Relaxed structures from a DFT study of F on N's site next to a vacancy of Ga in GaN (P63mc)

They can include metastable forms, forms that only their symmetry keeps from distorting, and reference structures, such as a clean host or a free molecule. Many lattices were held, and may come from another functional. Learned potentials proposed many of the starting structures, and made any amorphous part.

A supercell with the defect (1 F, 35 Ga and 35 N atoms, net moment 1 μB), relaxed in r2SCAN:
71
Lattice="-7.9599 2.7574 5.1846 7.9599 -2.7574 5.1846 4.7759 8.2721 5.1846" pbc="T T T"
N -0.005 1.84 1.936
Ga -1.585 0.938 2.584
Ga 1.593 0.936 2.639
N 6.369 -1.831 4.547
N -1.58 0.923 4.538
N 4.786 0.932 4.545
N 1.597 1.002 4.5
N -3.182 3.688 4.54
N -0.014 3.686 4.551
N 3.198 3.679 4.557
Ga 4.783 -0.88 5.208
Ga 0.059 1.802 5.181
Ga 3.145 1.795 5.174
Ga 6.366 1.838 5.189
Ga -3.181 1.858 5.181
Ga -1.585 4.578 5.193
Ga 1.593 4.572 5.184
Ga 4.769 4.586 5.171
Ga 3.165 7.362 5.165
N 4.783 -0.916 7.146
N -3.178 1.845 7.13
N -0.002 1.842 7.137
N 3.189 1.841 7.135
N 6.37 1.842 7.142
N -4.766 4.597 7.12
N -1.591 4.603 7.141
N 1.596 4.594 7.141
N 7.961 4.594 7.137
N 3.174 7.36 7.146
N 6.376 7.368 7.116
N 4.778 4.59 7.152
N 0.006 7.344 7.155
Ga 4.788 6.447 7.55
Ga 1.596 0.87 7.718
Ga 7.952 6.451 7.748
Ga -1.583 0.94 7.784
Ga 4.769 0.925 7.771
Ga 7.956 0.907 7.788
Ga -3.187 3.684 7.781
Ga 0.002 3.669 7.774
Ga 3.174 3.66 7.767
Ga 6.378 3.673 7.773
Ga 9.543 3.666 7.794
Ga -4.79 6.416 7.802
Ga -1.583 6.435 7.79
Ga 1.589 6.424 7.779
Ga -0.025 9.212 7.756
F 4.574 6.321 9.647
N 1.59 0.941 9.714
N 0.001 3.686 9.728
N 3.175 3.68 9.725
N 6.361 3.692 9.73
N 9.543 3.664 9.741
N 8.144 6.332 9.657
N -1.591 6.437 9.735
N 1.592 6.426 9.735
N 0.029 9.184 9.743
N -3.203 9.188 9.756
Ga -1.579 10.126 10.299
Ga 0.009 1.842 10.364
Ga 3.168 1.819 10.367
Ga 4.766 4.425 10.44
Ga 1.582 4.587 10.386
Ga 7.95 4.584 10.406
Ga -0.015 7.361 10.37
Ga 3.039 7.451 10.435
N 1.59 4.591 12.332
N 4.766 4.596 12.33
N 3.181 7.348 12.329
N 6.374 7.329 12.423
Ga 4.82 6.457 12.947

A supercell with the defect (1 F, 35 Ga and 35 N atoms, net moment 1 μB), relaxed in HSE06:
71
Lattice="-7.9599 2.7574 5.1846 7.9599 -2.7574 5.1846 4.7759 8.2721 5.1846" pbc="T T T"
N -0.009 1.842 1.938
Ga -1.586 0.938 2.586
Ga 1.592 0.938 2.641
N 6.372 -1.831 4.546
N -1.58 0.922 4.54
N 4.785 0.933 4.546
N 1.596 1.023 4.496
N -3.183 3.69 4.541
N -0.017 3.693 4.552
N 3.198 3.685 4.557
Ga 4.798 -0.874 5.211
Ga 0.061 1.807 5.179
Ga 3.141 1.799 5.174
Ga 6.366 1.84 5.189
Ga -3.179 1.861 5.178
Ga -1.587 4.577 5.193
Ga 1.593 4.571 5.184
Ga 4.767 4.586 5.169
Ga 3.164 7.363 5.163
N 4.781 -0.915 7.147
N -3.174 1.848 7.128
N -0.002 1.845 7.138
N 3.188 1.844 7.137
N 6.368 1.844 7.143
N -4.765 4.598 7.122
N -1.591 4.605 7.142
N 1.595 4.596 7.143
N 7.96 4.589 7.135
N 3.173 7.361 7.146
N 6.376 7.365 7.118
N 4.778 4.591 7.152
N 0.005 7.345 7.155
Ga 4.787 6.447 7.531
Ga 1.594 0.871 7.722
Ga 7.957 6.448 7.724
Ga -1.58 0.942 7.782
Ga 4.767 0.928 7.77
Ga 7.955 0.907 7.789
Ga -3.187 3.685 7.781
Ga 0.002 3.67 7.774
Ga 3.173 3.661 7.768
Ga 6.376 3.674 7.772
Ga 9.542 3.664 7.793
Ga -4.792 6.416 7.804
Ga -1.585 6.436 7.79
Ga 1.589 6.426 7.779
Ga -0.029 9.215 7.759
F 4.565 6.312 9.648
N 8.178 6.312 9.641
N 1.59 0.945 9.723
N 0 3.688 9.729
N 3.174 3.679 9.728
N 6.357 3.695 9.732
N 9.543 3.665 9.74
N -1.593 6.438 9.735
N 1.591 6.428 9.736
N -3.205 9.188 9.766
N 0.031 9.184 9.75
Ga -1.579 10.129 10.291
Ga 0.011 1.844 10.366
Ga 3.166 1.819 10.369
Ga 4.762 4.418 10.445
Ga 1.581 4.588 10.385
Ga 7.951 4.567 10.409
Ga -0.017 7.359 10.368
Ga 3.033 7.454 10.438
N 1.589 4.591 12.332
N 4.765 4.597 12.332
N 3.179 7.349 12.33
N 6.371 7.333 12.453
Ga 4.82 6.459 12.951

A supercell with the defect (1 F, 35 Ga and 35 N atoms, net moment 1 μB), relaxed in PBEsol:
71
Lattice="-7.9599 2.7574 5.1846 7.9599 -2.7574 5.1846 4.7759 8.2721 5.1846" pbc="T T T"
N 0.006 1.834 1.943
Ga -1.584 0.935 2.576
Ga 1.598 0.915 2.627
N 6.391 -1.834 4.545
N -1.579 0.921 4.533
N 4.79 0.918 4.544
N 1.594 1.05 4.499
N -3.177 3.684 4.538
N -0.009 3.685 4.548
N 3.202 3.67 4.554
Ga 4.752 -0.921 5.18
Ga 0.036 1.818 5.189
Ga 3.171 1.795 5.18
Ga 6.368 1.827 5.186
Ga -3.186 1.854 5.182
Ga -1.581 4.582 5.189
Ga 1.598 4.572 5.183
Ga 4.775 4.578 5.165
Ga 3.164 7.362 5.155
N 4.788 -0.919 7.135
N -3.177 1.841 7.124
N -0.003 1.844 7.138
N 3.196 1.84 7.136
N 6.374 1.836 7.138
N -4.765 4.59 7.126
N -1.589 4.601 7.138
N 1.599 4.589 7.14
N 4.783 4.586 7.146
N 7.962 4.588 7.127
N 0.009 7.343 7.142
N 3.178 7.356 7.14
N 6.386 7.357 7.114
Ga 4.794 6.443 7.54
Ga 1.597 0.904 7.737
Ga -0.005 9.202 7.742
Ga -1.587 0.939 7.789
Ga 4.778 0.916 7.768
Ga 7.962 0.905 7.784
Ga -3.181 3.675 7.782
Ga 0.002 3.673 7.776
Ga 3.181 3.663 7.767
Ga 6.385 3.669 7.77
Ga 9.538 3.665 7.796
Ga -4.787 6.413 7.798
Ga -1.575 6.433 7.782
Ga 1.589 6.424 7.768
Ga 7.967 6.436 7.805
N 1.6 0.939 9.72
N 9.553 3.649 9.738
N 0.007 3.682 9.728
N 3.18 3.676 9.725
N 6.371 3.685 9.725
F 4.579 6.324 9.651
N -1.589 6.428 9.728
N 1.589 6.422 9.726
N 8.094 6.355 9.679
N -3.196 9.182 9.745
N 0.029 9.18 9.728
Ga -1.572 10.12 10.305
Ga 0.01 1.838 10.367
Ga 3.178 1.817 10.37
Ga 4.778 4.417 10.432
Ga 1.586 4.586 10.383
Ga 7.962 4.623 10.376
Ga -0.017 7.357 10.368
Ga 3.026 7.449 10.431
N 1.596 4.588 12.328
N 4.771 4.595 12.324
N 3.179 7.348 12.323
N 6.369 7.348 12.479
Ga 4.799 6.448 12.946

A supercell with the defect (1 F, 35 Ga and 35 N atoms, net moment 1 μB), relaxed in RPBE:
71
Lattice="-7.9599 2.7574 5.1846 7.9599 -2.7574 5.1846 4.7759 8.2721 5.1846" pbc="T T T"
N 0.011 1.831 1.943
Ga -1.584 0.937 2.575
Ga 1.597 0.909 2.644
N 6.378 -1.832 4.548
N -1.58 0.924 4.532
N 4.789 0.92 4.542
N 1.591 0.979 4.526
N -3.178 3.686 4.54
N -0.006 3.677 4.548
N 3.198 3.665 4.556
Ga 4.737 -0.919 5.179
Ga 0.044 1.807 5.187
Ga 3.16 1.783 5.177
Ga 6.366 1.826 5.186
Ga -3.188 1.854 5.181
Ga -1.578 4.579 5.188
Ga 1.596 4.574 5.183
Ga 4.774 4.578 5.166
Ga 3.166 7.362 5.157
N 4.788 -0.917 7.135
N -3.184 1.838 7.128
N -0.006 1.843 7.138
N 3.196 1.841 7.135
N 6.376 1.836 7.139
N -4.772 4.589 7.127
N -1.59 4.6 7.138
N 1.598 4.59 7.14
N 4.784 4.588 7.149
N 7.964 4.596 7.13
N 0.009 7.342 7.144
N 3.182 7.355 7.144
N 6.387 7.359 7.111
Ga 4.799 6.446 7.553
Ga 1.596 0.898 7.722
Ga -0.008 9.204 7.731
Ga -1.59 0.939 7.79
Ga 4.777 0.917 7.768
Ga 7.964 0.903 7.783
Ga -3.183 3.675 7.78
Ga 0.002 3.671 7.776
Ga 3.181 3.663 7.766
Ga 6.388 3.67 7.769
Ga 9.54 3.668 7.797
Ga -4.787 6.413 7.798
Ga -1.575 6.433 7.784
Ga 1.59 6.424 7.768
Ga 7.957 6.441 7.819
N 1.597 0.935 9.708
N 0.008 3.681 9.729
N 3.183 3.683 9.724
N 6.375 3.683 9.723
N 9.549 3.656 9.741
N -1.587 6.429 9.731
N 1.598 6.424 9.727
F 4.644 6.359 9.674
N 8.036 6.385 9.706
N -3.194 9.184 9.736
N 0.025 9.184 9.718
Ga -1.572 10.12 10.309
Ga 0.008 1.836 10.365
Ga 3.174 1.818 10.368
Ga 4.785 4.422 10.432
Ga 1.587 4.588 10.384
Ga 7.956 4.632 10.378
Ga -0.013 7.361 10.368
Ga 3.039 7.452 10.43
N 1.596 4.591 12.33
N 4.771 4.595 12.325
N 3.183 7.348 12.324
N 6.371 7.345 12.414
Ga 4.805 6.45 12.936
